Relaxed crystal structures

TaCd8Zn7Si16P32 (I-4), relaxed in r2SCAN:
{"group": "I-4", "cell": {"a": 11.071, "c": 21.059}, "sites": [["Ta", "2a", 0, 0, 0], ["Cd", "8g", 0.0003, 0.2499, 0.375], ["Cd", "8g", 0.0026, 0.25, 0.8756], ["Zn", "2b", 0, 0, 0.5], ["Zn", "4f", 0, 0.5, 0.0004], ["Zn", "8g", 0.2495, 0.2496, 0.2495], ["Si", "2c", 0, 0.5, 0.25], ["Si", "2d", 0, 0.5, 0.75], ["Si", "4e", 0, 0, 0.2503], ["Si", "8g", 0.0004, 0.25, 0.6252], ["Si", "8g", 0.0014, 0.7491, 0.1265], ["Si", "8g", 0.2476, 0.2479, 0.4998], ["P", "8g", 0.1092, 0.37, 0.1904], ["P", "8g", 0.1091, 0.8689, 0.6903], ["P", "8g", 0.1103, 0.3702, 0.6897], ["P", "8g", 0.1099, 0.8691, 0.191], ["P", "8g", 0.1179, 0.1396, 0.5601], ["P", "8g", 0.118, 0.6419, 0.5595], ["P", "8g", 0.1189, 0.1424, 0.0606], ["P", "8g", 0.1192, 0.6409, 0.06]]}

TcCd8Zn7Si16P32 (C2), relaxed in r2SCAN:
{"group": "C2", "cell": {"a": 15.577, "b": 21.032, "c": 11.025, "beta": 134.76}, "sites": [["Tc", "2a", 0, 0, 0], ["Cd", "4c", 0.0003, 0.6195, 0.7508], ["Cd", "4c", 0.0009, 0.1172, 0.7548], ["Cd", "4c", 0.2478, 0.8701, 0.2482], ["Cd", "4c", 0.25, 0.369, 0.2502], ["Zn", "2a", 0, 0.4931, 0], ["Zn", "2b", 0, 0.4941, 0.5], ["Zn", "2b", 0, 0.9939, 0.5], ["Zn", "4c", 0.2491, 0.2439, 0.4992], ["Zn", "4c", 0.2496, 0.7442, 0.9994], ["Si", "2a", 0, 0.2441, 0], ["Si", "2a", 0, 0.7438, 0], ["Si", "2b", 0, 0.2429, 0.5], ["Si", "2b", 0, 0.7451, 0.5], ["Si", "4c", 0.0012, 0.3686, 0.75], ["Si", "4c", 0.0017, 0.8693, 0.2499], ["Si", "4c", 0.2471, 0.4935, 0.4946], ["Si", "4c", 0.2483, 0.6198, 0.7478], ["Si", "4c", 0.2484, 0.9943, 0.0014], ["Si", "4c", 0.25, 0.1186, 0.7501], ["P", "4c", 0.1086, 0.3038, 0.2397], ["P", "4c", 0.109, 0.8044, 0.7407], ["P", "4c", 0.11, 0.803, 0.2407], ["P", "4c", 0.1108, 0.3035, 0.74], ["P", "4c", 0.1108, 0.9369, 0.9784], ["P", "4c", 0.1183, 0.4337, 0.4776], ["P", "4c", 0.1196, 0.9341, 0.4788], ["P", "4c", 0.1212, 0.4336, 0.9782], ["P", "4c", 0.1298, 0.1824, 0.5183], ["P", "4c", 0.13, 0.6849, 0.5203], ["P", "4c", 0.1315, 0.1843, 0.0226], ["P", "4c", 0.1316, 0.6841, 0.0227], ["P", "4c", 0.1387, 0.5536, 0.2565], ["P", "4c", 0.1403, 0.5541, 0.7592], ["P", "4c", 0.1409, 0.0533, 0.7606], ["P", "4c", 0.1437, 0.051, 0.2612]]}

PtCd8Zn7Si16P32 (I-4), relaxed in r2SCAN:
{"group": "I-4", "cell": {"a": 11.097, "c": 20.811}, "sites": [["Pt", "2a", 0, 0, 0], ["Cd", "8g", 0.0003, 0.2499, 0.3734], ["Cd", "8g", 0.0021, 0.7534, 0.8774], ["Zn", "2b", 0, 0, 0.5], ["Zn", "4f", 0, 0.5, 0.501], ["Zn", "8g", 0.2489, 0.7503, 0.2492], ["Si", "2c", 0, 0.5, 0.25], ["Si", "2d", 0, 0.5, 0.75], ["Si", "4e", 0, 0, 0.2484], ["Si", "8g", 0.0002, 0.2495, 0.122], ["Si", "8g", 0.0008, 0.2497, 0.6259], ["Si", "8g", 0.2455, 0.7541, 0.501], ["P", "8g", 0.1084, 0.3675, 0.1898], ["P", "8g", 0.1085, 0.8692, 0.1882], ["P", "8g", 0.1082, 0.8692, 0.6912], ["P", "8g", 0.1113, 0.3696, 0.6901], ["P", "8g", 0.118, 0.1385, 0.5607], ["P", "8g", 0.1183, 0.6418, 0.5609], ["P", "8g", 0.1205, 0.1423, 0.0533], ["P", "8g", 0.1205, 0.6385, 0.0594]]}

ReCd8Zn7Si16P32 (C2), relaxed in r2SCAN:
{"group": "C2", "cell": {"a": 15.577, "b": 21.051, "c": 11.024, "beta": 134.79}, "sites": [["Re", "2a", 0, 0, 0], ["Cd", "4c", 0.0005, 0.6204, 0.7509], ["Cd", "4c", 0.0015, 0.1183, 0.7553], ["Cd", "4c", 0.2478, 0.8711, 0.2487], ["Cd", "4c", 0.2498, 0.87, 0.7495], ["Zn", "2a", 0, 0.4942, 0], ["Zn", "2b", 0, 0.4953, 0.5], ["Zn", "2b", 0, 0.9948, 0.5], ["Zn", "4c", 0.2491, 0.2449, 0.4992], ["Zn", "4c", 0.2495, 0.7453, 0.9996], ["Si", "2a", 0, 0.2454, 0], ["Si", "2a", 0, 0.7448, 0], ["Si", "2b", 0, 0.2439, 0.5], ["Si", "2b", 0, 0.7458, 0.5], ["Si", "4c", 0.0011, 0.3697, 0.7498], ["Si", "4c", 0.0017, 0.87, 0.2504], ["Si", "4c", 0.2477, 0.4945, 0.4955], ["Si", "4c", 0.2488, 0.6211, 0.7487], ["Si", "4c", 0.2487, 0.9953, 0.0014], ["Si", "4c", 0.2499, 0.6195, 0.2499], ["P", "4c", 0.1087, 0.3049, 0.2399], ["P", "4c", 0.109, 0.8052, 0.7404], ["P", "4c", 0.11, 0.8039, 0.2408], ["P", "4c", 0.1108, 0.3046, 0.7399], ["P", "4c", 0.1107, 0.9377, 0.978], ["P", "4c", 0.1183, 0.4349, 0.4777], ["P", "4c", 0.1194, 0.9352, 0.4784], ["P", "4c", 0.1211, 0.4346, 0.9783], ["P", "4c", 0.1298, 0.1834, 0.5181], ["P", "4c", 0.1301, 0.6857, 0.5203], ["P", "4c", 0.1314, 0.1857, 0.0222], ["P", "4c", 0.1317, 0.6851, 0.0228], ["P", "4c", 0.1388, 0.5546, 0.2569], ["P", "4c", 0.141, 0.0543, 0.7605], ["P", "4c", 0.1406, 0.5553, 0.7593], ["P", "4c", 0.1421, 0.0518, 0.2583]]}

ZrCd8Zn7Si16P32 (I-4), relaxed in r2SCAN:
{"group": "I-4", "cell": {"a": 11.104, "c": 21.041}, "sites": [["Zr", "2a", 0, 0, 0], ["Cd", "8g", 0.0007, 0.2492, 0.3749], ["Cd", "8g", 0.0018, 0.2499, 0.8752], ["Zn", "2b", 0, 0, 0.5], ["Zn", "4f", 0, 0.5, -0.0001], ["Zn", "8g", 0.25, 0.2504, 0.2499], ["Si", "2c", 0, 0.5, 0.25], ["Si", "2d", 0, 0.5, 0.75], ["Si", "4e", 0, 0, 0.2496], ["Si", "8g", 0.0002, 0.25, 0.6255], ["Si", "8g", -0.0004, 0.7458, 0.1264], ["Si", "8g", 0.2452, 0.2457, 0.4999], ["P", "8g", 0.1099, 0.3718, 0.1909], ["P", "8g", 0.1087, 0.8688, 0.6908], ["P", "8g", 0.1099, 0.37, 0.69], ["P", "8g", 0.1083, 0.8685, 0.1899], ["P", "8g", 0.1161, 0.1382, 0.5604], ["P", "8g", 0.1185, 0.6421, 0.5599], ["P", "8g", 0.1258, 0.151, 0.0626], ["P", "8g", 0.1196, 0.6402, 0.0596]]}

HfCd8Zn7Si16P32 (I-4), relaxed in r2SCAN:
{"group": "I-4", "cell": {"a": 11.095, "c": 21.045}, "sites": [["Hf", "2a", 0, 0, 0], ["Cd", "8g", 0.0005, 0.2493, 0.3748], ["Cd", "8g", 0.0019, 0.2493, 0.8756], ["Zn", "2b", 0, 0, 0.5], ["Zn", "4f", 0, 0.5, 0.0001], ["Zn", "8g", 0.2499, 0.2502, 0.2498], ["Si", "2c", 0, 0.5, 0.25], ["Si", "2d", 0, 0.5, 0.75], ["Si", "4e", 0, 0, 0.2499], ["Si", "8g", 0.0003, 0.2501, 0.6254], ["Si", "8g", 0.0001, 0.7466, 0.1264], ["Si", "8g", 0.2455, 0.2461, 0.4997], ["P", "8g", 0.1098, 0.3713, 0.1908], ["P", "8g", 0.1087, 0.8688, 0.6907], ["P", "8g", 0.1103, 0.3702, 0.6899], ["P", "8g", 0.1087, 0.8687, 0.1902], ["P", "8g", 0.1166, 0.1385, 0.5603], ["P", "8g", 0.1183, 0.642, 0.5599], ["P", "8g", 0.1237, 0.1493, 0.0615], ["P", "8g", 0.1195, 0.6403, 0.0598]]}

PdCd8Zn7Si16P32 (I-4), relaxed in r2SCAN:
{"group": "I-4", "cell": {"a": 11.101, "c": 20.813}, "sites": [["Pd", "2a", 0, 0, 0], ["Cd", "8g", 0.0003, 0.2497, 0.3735], ["Cd", "8g", 0.0018, 0.7537, 0.8774], ["Zn", "2b", 0, 0, 0.5], ["Zn", "4f", 0, 0.5, 0.501], ["Zn", "8g", 0.2489, 0.7503, 0.2493], ["Si", "2c", 0, 0.5, 0.25], ["Si", "2d", 0, 0.5, 0.75], ["Si", "4e", 0, 0, 0.2484], ["Si", "8g", 0.0004, 0.25, 0.1221], ["Si", "8g", 0.0008, 0.2498, 0.6259], ["Si", "8g", 0.2455, 0.7541, 0.5008], ["P", "8g", 0.1083, 0.8691, 0.1883], ["P", "8g", 0.1081, 0.8691, 0.6912], ["P", "8g", 0.1085, 0.3678, 0.1899], ["P", "8g", 0.1113, 0.3698, 0.6901], ["P", "8g", 0.1177, 0.1384, 0.5607], ["P", "8g", 0.1184, 0.6418, 0.5609], ["P", "8g", 0.121, 0.1436, 0.054], ["P", "8g", 0.1206, 0.6385, 0.0594]]}

WCd7Zn8Si16P32 (I-4), relaxed in r2SCAN:
{"group": "I-4", "cell": {"a": 11.002, "c": 21.116}, "sites": [["W", "2a", 0, 0, 0], ["Cd", "2b", 0, 0, 0.5], ["Cd", "4f", 0, 0.5, 0.0007], ["Cd", "8g", 0.2488, 0.2491, 0.7499], ["Zn", "8g", 0.0007, 0.25, 0.375], ["Zn", "8g", 0.0015, 0.7528, 0.8762], ["Si", "2c", 0, 0.5, 0.25], ["Si", "2d", 0, 0.5, 0.75], ["Si", "4e", 0, 0, 0.2507], ["Si", "8g", 0.001, 0.2488, 0.1258], ["Si", "8g", 0.0012, 0.749, 0.6247], ["Si", "8g", 0.2473, 0.2486, 0.0014], ["P", "8g", 0.1086, 0.1194, 0.684], ["P", "8g", 0.1093, 0.6199, 0.1849], ["P", "8g", 0.1102, 0.1192, 0.186], ["P", "8g", 0.1118, 0.6177, 0.6841], ["P", "8g", 0.1205, 0.8682, 0.0604], ["P", "8g", 0.1305, 0.3596, 0.0662], ["P", "8g", 0.1303, 0.3597, 0.5652], ["P", "8g", 0.1333, 0.857, 0.5648]]}

MoCd8Zn7Si16P32 (I-4), relaxed in r2SCAN:
{"group": "I-4", "cell": {"a": 11.035, "c": 21.118}, "sites": [["Mo", "2a", 0, 0, 0], ["Cd", "8g", 0.0003, 0.2498, 0.3751], ["Cd", "8g", 0.0021, 0.2478, 0.8758], ["Zn", "2b", 0, 0, 0.5], ["Zn", "4f", 0, 0.5, 0.0005], ["Zn", "8g", 0.2493, 0.7504, 0.7504], ["Si", "2c", 0, 0.5, 0.25], ["Si", "2d", 0, 0.5, 0.75], ["Si", "4e", 0, 0, 0.2506], ["Si", "8g", 0.0005, 0.2507, 0.6248], ["Si", "8g", 0.0007, 0.7492, 0.1266], ["Si", "8g", 0.2495, 0.7498, 0.0004], ["P", "8g", 0.1089, 0.8685, 0.6899], ["P", "8g", 0.1098, 0.3701, 0.1905], ["P", "8g", 0.1096, 0.8688, 0.1914], ["P", "8g", 0.1109, 0.3707, 0.6894], ["P", "8g", 0.1147, 0.139, 0.0594], ["P", "8g", 0.1188, 0.6411, 0.0602], ["P", "8g", 0.1188, 0.6408, 0.5595], ["P", "8g", 0.1195, 0.1411, 0.5598]]}

NbCd8Zn7Si16P32 (I-4), relaxed in r2SCAN:
{"group": "I-4", "cell": {"a": 11.074, "c": 21.057}, "sites": [["Nb", "2a", 0, 0, 0], ["Cd", "8g", 0.0004, 0.2498, 0.375], ["Cd", "8g", 0.0025, 0.2501, 0.8754], ["Zn", "2b", 0, 0, 0.5], ["Zn", "4f", 0, 0.5, 0.0003], ["Zn", "8g", 0.2497, 0.2497, 0.2496], ["Si", "2c", 0, 0.5, 0.25], ["Si", "2d", 0, 0.5, 0.75], ["Si", "4e", 0, 0, 0.2502], ["Si", "8g", 0.0003, 0.25, 0.6252], ["Si", "8g", 0.0011, 0.7487, 0.1264], ["Si", "8g", 0.2476, 0.2478, 0.5], ["P", "8g", 0.1093, 0.3702, 0.1904], ["P", "8g", 0.1091, 0.8689, 0.6903], ["P", "8g", 0.1101, 0.3701, 0.6898], ["P", "8g", 0.1096, 0.869, 0.1908], ["P", "8g", 0.1178, 0.1394, 0.5601], ["P", "8g", 0.1181, 0.6418, 0.5596], ["P", "8g", 0.1193, 0.6409, 0.0599], ["P", "8g", 0.1202, 0.1435, 0.0612]]}

NbCd8Zn7Si16P32 (C2), relaxed in r2SCAN:
{"group": "C2", "cell": {"a": 15.654, "b": 20.965, "c": 11.086, "beta": 134.76}, "sites": [["Nb", "2a", 0, 0.0024, 0], ["Cd", "4c", 0.0005, 0.6196, 0.7517], ["Cd", "4c", 0, 0.1175, 0.7518], ["Cd", "4c", 0.2479, 0.8704, 0.2488], ["Cd", "4c", 0.2495, 0.3687, 0.2501], ["Zn", "2a", 0, 0.4931, 0], ["Zn", "2b", 0, 0.4935, 0.5], ["Zn", "2b", 0, 0.9943, 0.5], ["Zn", "4c", 0.25, 0.244, 0.5006], ["Zn", "4c", 0.2502, 0.7438, 0.9996], ["Si", "2a", 0, 0.2433, 0], ["Si", "2a", 0, 0.7446, 0], ["Si", "2b", 0, 0.2433, 0.5], ["Si", "2b", 0, 0.7451, 0.5], ["Si", "4c", 0.0011, 0.3679, 0.7504], ["Si", "4c", 0.0007, 0.8693, 0.2523], ["Si", "4c", 0.2432, 0.4933, 0.4868], ["Si", "4c", 0.2451, 0.62, 0.744], ["Si", "4c", 0.2524, 0.994, 0.0012], ["Si", "4c", 0.2505, 0.1191, 0.751], ["P", "4c", 0.1084, 0.3029, 0.2394], ["P", "4c", 0.1095, 0.8038, 0.7397], ["P", "4c", 0.1087, 0.804, 0.2399], ["P", "4c", 0.1106, 0.3033, 0.7399], ["P", "4c", 0.1188, 0.9348, 0.9757], ["P", "4c", 0.1178, 0.4333, 0.4759], ["P", "4c", 0.1202, 0.9345, 0.4803], ["P", "4c", 0.1183, 0.4331, 0.9778], ["P", "4c", 0.1302, 0.183, 0.5198], ["P", "4c", 0.1285, 0.6852, 0.5185], ["P", "4c", 0.1314, 0.1829, 0.0233], ["P", "4c", 0.1314, 0.6848, 0.0227], ["P", "4c", 0.1366, 0.554, 0.2515], ["P", "4c", 0.1394, 0.5537, 0.7589], ["P", "4c", 0.142, 0.0536, 0.7614], ["P", "4c", 0.1539, 0.0537, 0.2801]]}

MoCd8Zn7Si16P32 (I-4), relaxed in r2SCAN:
{"group": "I-4", "cell": {"a": 11.111, "c": 20.885}, "sites": [["Mo", "2a", 0, 0, 0], ["Cd", "8g", 0.0003, 0.247, 0.1228], ["Cd", "8g", 0.0004, 0.7508, 0.6259], ["Zn", "2b", 0, 0, 0.5], ["Zn", "4f", 0, 0.5, 0.0007], ["Zn", "8g", 0.2494, 0.7505, 0.2497], ["Si", "2c", 0, 0.5, 0.25], ["Si", "2d", 0, 0.5, 0.75], ["Si", "4e", 0, 0, 0.2489], ["Si", "8g", 0, 0.2524, 0.8758], ["Si", "8g", 0.0005, 0.75, 0.3742], ["Si", "8g", 0.2449, 0.755, 0.5006], ["P", "8g", 0.1084, 0.1311, 0.3089], ["P", "8g", 0.1084, 0.1311, 0.811], ["P", "8g", 0.1093, 0.6304, 0.8096], ["P", "8g", 0.111, 0.6297, 0.3102], ["P", "8g", 0.1165, 0.862, 0.4394], ["P", "8g", 0.1184, 0.3579, 0.4395], ["P", "8g", 0.1204, 0.361, 0.9406], ["P", "8g", 0.1226, 0.8514, 0.9427]]}
